Relaxed structures: Ibam SiS2(010) on I4/mmm K2MgH4(001)

1 cell of SiS2(010) on 2 of K2MgH4(001), with [100] along [1-10]; the film is strained by +2.0% and +1.0% in the plane and −1.8% along its normal. The learned potential PET-MAD placed the film on the substrate, for up to three pairs of terminations. DFT then relaxed up to 6 Å on each side of the interface, with the rest of the substrate held and the rest of the film rigid, and the same atoms of each slab alone.

The interface (24 H, 12 K, 6 Mg, 16 S and 8 Si atoms), relaxed in r2SCAN+rVV10:
66
Lattice="3.9862 3.9862 0 -3.9862 3.9862 0 0 0 50.4" pbc="T T F"
H -0.007 3.982 6.817
H 3.979 3.982 6.817
K -1.996 5.974 6.853
K 1.99 5.974 6.853
H 0.003 1.993 8.811
H -1.995 3.99 8.807
Mg -0.001 3.986 8.792
H 1.991 3.99 8.807
Mg 3.985 3.986 8.792
H 0.003 5.979 8.811
K 1.987 1.989 10.728
K 1.987 5.975 10.728
H -0.003 3.985 10.795
H 3.983 3.985 10.795
K 0 0 13.547
H -1.993 1.993 13.497
H 1.993 1.993 13.497
K 0 3.986 13.547
Mg -1.993 1.993 15.496
H 0 1.993 15.496
Mg 1.993 1.993 15.496
H -1.993 3.986 15.496
H 1.993 3.986 15.496
H 0 5.979 15.496
K 0 0 17.445
K 0 3.986 17.445
H -1.993 1.993 17.495
H 1.993 1.993 17.495
H -3.982 3.987 20.214
H 0.005 3.987 20.212
K -1.989 1.994 20.268
K -1.989 5.98 20.269
H 0.005 1.996 22.215
Mg -3.981 3.987 22.216
H -1.986 3.988 22.21
Mg 0.005 3.987 22.216
H 1.996 3.986 22.21
H 0.005 5.978 22.215
K -1.988 1.994 24.163
H -3.981 3.987 24.193
H 0.005 3.987 24.221
K -1.988 5.98 24.174
S -2.158 3.813 27.242
S 2.188 4.193 27.243
Si 0.015 0.017 28.366
Si -1.978 2.01 28.386
S -0.152 1.835 29.489
S 0.183 6.173 29.49
S 1.84 3.832 31.946
S -1.806 4.173 31.944
Si 2.007 2.008 33.054
Si 0.017 4.002 33.053
S 0.184 2.179 34.16
S -0.158 5.822 34.164
S -2.147 3.832 36.607
S 2.18 4.173 36.605
Si -1.979 2.007 37.715
Si -3.97 4.002 37.714
S -0.158 1.836 38.825
S 0.184 6.165 38.821
S 1.825 3.818 41.344
S -1.8 4.178 41.345
Si 2.005 2.005 42.468
Si 0.012 3.997 42.467
S 0.199 2.193 43.602
S -0.181 5.798 43.611

The strained slab of Ibam SiS2(010) alone (16 S and 8 Si atoms), relaxed in r2SCAN+rVV10:
24
Lattice="3.9862 3.9862 0 -3.9862 3.9862 0 0 0 30.24" pbc="T T F"
S -2.17 3.804 6.89
S 2.196 4.186 6.898
Si -1.977 2.004 8.035
Si -3.971 3.997 8.032
S -0.162 1.825 9.157
S 0.197 6.172 9.159
S 1.84 3.829 11.685
S -1.805 4.171 11.683
Si 0.017 4 12.792
Si -1.978 5.991 12.793
S 0.185 2.177 13.899
S -0.157 5.82 13.903
S -2.146 3.829 16.346
S 2.181 4.171 16.344
Si -1.978 2.005 17.454
Si -3.969 4 17.453
S -0.157 1.834 18.564
S 0.185 6.163 18.561
S 1.826 3.816 21.083
S -1.799 4.176 21.084
Si 0.013 3.995 22.206
Si -1.981 5.988 22.207
S 0.2 2.19 23.342
S -0.18 5.796 23.35
